Relaxed surfaces of ScGa7N8 (Cm)

Miller indices refer to the conventional cell with roughly a = 10.6 Å, b = 6.5 Å, c = 7.7 Å, beta = 133.1°. A slab's termination, or an adsorbate's site, needn't be the most stable one. Unless it was free, the lattice is the bulk crystal's, which may come from another functional.

A (001) slab (14 Ga, 16 N and 2 Sc atoms), relaxed in r2SCAN with the first 16 atoms held:
32
Lattice="6.1318 0 0 -2.7445 5.4834 0 0 0 24.2203" pbc="T T F"
Sc 1.736 2.716 6.057
N 4.383 1.08 6.279
N 0.098 3.727 6.295
Ga 5.928 0.126 6.577
N 1.375 0.997 7.131
Ga -1.335 2.782 7.106
N 3.111 3.808 7.131
Ga 0.302 5.432 7.106
Ga 0.82 1.368 9.001
N -0.848 2.405 9.007
Ga 2.531 4.138 9.001
N 0.857 5.166 9.007
Ga 3.862 1.402 9.929
N 2.19 2.435 9.933
Ga -0.524 4.112 9.914
N -2.178 5.134 9.855
N 4.368 1.09 11.79
Ga 1.671 2.756 11.83
N -0.03 3.807 11.812
Sc -2.743 5.482 11.824
Ga 3.022 0.047 12.693
Ga 4.698 2.76 12.693
N 1.412 1.112 12.791
N 3.025 3.723 12.791
N -0.836 2.406 14.602
N 0.862 5.154 14.602
Ga 0.847 1.399 14.712
Ga 2.516 4.1 14.712
Ga 3.741 1.477 15.222
Ga -0.693 4.216 15.196
N -2.222 5.161 15.43
N 2.217 2.418 15.532

A (001) slab with CO added as an adsorbate (1 C, 14 Ga, 16 N, 1 O and 2 Sc atoms), relaxed in r2SCAN with the first 16 atoms held:
34
Lattice="6.1318 0 0 -2.7445 5.4834 0 0 0 24.2203" pbc="T T F"
N 2.235 2.407 6.199
N -2.202 5.148 6.287
Ga 3.762 1.464 6.471
Ga -0.673 4.204 6.492
Ga 0.87 1.38 7.024
Ga 2.542 4.088 7.024
N -0.815 2.394 7.09
N 0.882 5.141 7.09
N 1.413 1.096 8.947
N 3.04 3.729 8.947
Ga 3.04 0.031 8.977
Ga 4.72 2.751 8.977
Sc 6.123 0.006 9.931
N 4.36 1.094 9.933
Ga 1.668 2.758 9.908
N -0.025 3.804 9.919
Ga 3.84 1.417 11.761
N 2.172 2.441 11.782
Ga -0.537 4.124 11.819
N -2.192 5.131 11.915
Ga 0.825 1.38 12.749
N -0.869 2.39 12.687
Ga 2.5 4.123 12.749
N 0.867 5.195 12.674
Ga 3.133 0.096 14.521
Ga 4.624 2.749 14.485
N 1.442 1.121 14.558
N 2.936 3.706 14.59
N -0.347 4.031 15.379
Ga -2.146 5.062 15.476
N 4.424 1.146 15.565
Sc 1.308 2.821 15.734
C 5.489 0.882 16.328
O -0.037 1.774 17.029

A (001) slab with CO added as an adsorbate (1 C, 14 Ga, 16 N, 1 O and 2 Sc atoms), relaxed in r2SCAN with the first 16 atoms held:
34
Lattice="6.1318 0 0 -2.7445 5.4834 0 0 0 24.2203" pbc="T T F"
N 2.235 2.407 6.199
N -2.202 5.148 6.287
Ga 3.762 1.464 6.471
Ga -0.673 4.204 6.492
Ga 0.87 1.38 7.024
Ga 2.542 4.088 7.024
N -0.815 2.394 7.09
N 0.882 5.141 7.09
N 1.413 1.096 8.947
N 3.04 3.729 8.947
Ga 3.04 0.031 8.977
Ga 4.72 2.751 8.977
Sc 6.123 0.006 9.931
N 4.36 1.094 9.933
Ga 1.668 2.758 9.908
N -0.025 3.804 9.919
Ga 3.849 1.41 11.79
N 2.182 2.44 11.803
Ga -0.529 4.115 11.809
N -2.181 5.135 11.887
Ga 0.813 1.38 12.727
N -0.86 2.396 12.692
Ga 2.517 4.139 12.726
N 0.86 5.18 12.692
N 1.369 0.992 14.553
Ga -1.322 2.825 14.554
N 3.113 3.818 14.553
Ga 0.274 5.403 14.555
N 0.122 3.714 15.384
Ga -2.649 5.425 15.483
N 4.064 1.279 15.555
Sc 1.805 2.674 15.681
C 4.806 0.832 16.621
O 4.596 0.986 17.797

A (001) slab with CO added as an adsorbate (1 C, 14 Ga, 16 N, 1 O and 2 Sc atoms), relaxed in r2SCAN with the first 16 atoms held:
34
Lattice="6.1318 0 0 -2.7445 5.4834 0 0 0 24.2203" pbc="T T F"
N 2.235 2.407 6.199
N -2.202 5.148 6.287
Ga 3.762 1.464 6.471
Ga -0.673 4.204 6.492
Ga 0.87 1.38 7.024
Ga 2.542 4.088 7.024
N -0.815 2.394 7.09
N 0.882 5.141 7.09
N 1.413 1.096 8.947
N 3.04 3.729 8.947
Ga 3.04 0.031 8.977
Ga 4.72 2.751 8.977
Sc 6.123 0.006 9.931
N 4.36 1.094 9.933
Ga 1.668 2.758 9.908
N -0.025 3.804 9.919
Ga 3.857 1.405 11.768
N 2.187 2.437 11.797
Ga -0.55 4.128 11.807
N -2.202 5.148 11.926
N -0.858 2.411 12.66
N 0.848 5.172 12.66
Ga 0.822 1.405 12.754
Ga 2.499 4.12 12.754
Ga 3.108 0.121 14.501
Ga 4.671 2.65 14.501
N 1.414 1.108 14.617
N 3.03 3.723 14.617
N -0.076 3.835 15.256
N 4.554 0.975 15.393
Ga -2.696 5.453 15.384
Sc 1.622 2.786 15.815
C -0.35 4.004 16.601
O -1.404 4.656 16.928

A (001) slab with CO added as an adsorbate (1 C, 14 Ga, 16 N, 1 O and 2 Sc atoms), relaxed in r2SCAN with the first 16 atoms held:
34
Lattice="6.1318 0 0 -2.7445 5.4834 0 0 0 24.2203" pbc="T T F"
N 2.235 2.407 6.199
N -2.202 5.148 6.287
Ga 3.762 1.464 6.471
Ga -0.673 4.204 6.492
Ga 0.87 1.38 7.024
Ga 2.542 4.088 7.024
N -0.815 2.394 7.09
N 0.882 5.141 7.09
N 1.413 1.096 8.947
N 3.04 3.729 8.947
Ga 3.04 0.031 8.977
Ga 4.72 2.751 8.977
Sc 6.123 0.006 9.931
N 4.36 1.094 9.933
Ga 1.668 2.758 9.908
N -0.025 3.804 9.919
Ga 3.869 1.398 11.803
N 2.197 2.431 11.795
Ga -0.54 4.122 11.813
N -2.197 5.145 11.901
Ga 0.821 1.407 12.709
N -0.855 2.415 12.694
Ga 2.497 4.12 12.709
N 0.845 5.167 12.694
N 1.367 1.015 14.578
Ga -1.347 2.8 14.602
N 3.091 3.807 14.578
Ga 0.281 5.435 14.602
Ga 5.937 0.12 15.119
N 4.383 1.081 15.418
N 0.059 3.751 15.439
Sc 1.718 2.727 15.671
C 3.158 1.843 17.545
O 3.755 1.478 18.434

A (001) slab (14 Ga, 16 N and 2 Sc atoms), relaxed in r2SCAN with the first 16 atoms held:
32
Lattice="6.1318 0 0 -2.7445 5.4834 0 0 0 24.2203" pbc="T T F"
N 2.235 2.407 6.199
N -2.202 5.148 6.287
Ga 3.762 1.464 6.471
Ga -0.673 4.204 6.492
Ga 0.87 1.38 7.024
Ga 2.542 4.088 7.024
N -0.815 2.394 7.09
N 0.882 5.141 7.09
N 1.413 1.096 8.947
N 3.04 3.729 8.947
Ga 3.04 0.031 8.977
Ga 4.72 2.751 8.977
Sc 6.123 0.006 9.931
N 4.36 1.094 9.933
Ga 1.668 2.758 9.908
N -0.025 3.804 9.919
Ga 3.87 1.398 11.802
N 2.197 2.431 11.796
Ga -0.541 4.122 11.813
N -2.197 5.146 11.904
Ga 0.821 1.408 12.709
N -0.855 2.416 12.69
Ga 2.496 4.12 12.709
N 0.844 5.167 12.69
N 1.368 1.013 14.582
Ga -1.35 2.788 14.601
N 3.094 3.806 14.582
Ga 0.29 5.443 14.601
Ga 5.925 0.128 15.116
N 4.379 1.083 15.418
N 0.083 3.737 15.407
Sc 1.717 2.727 15.665
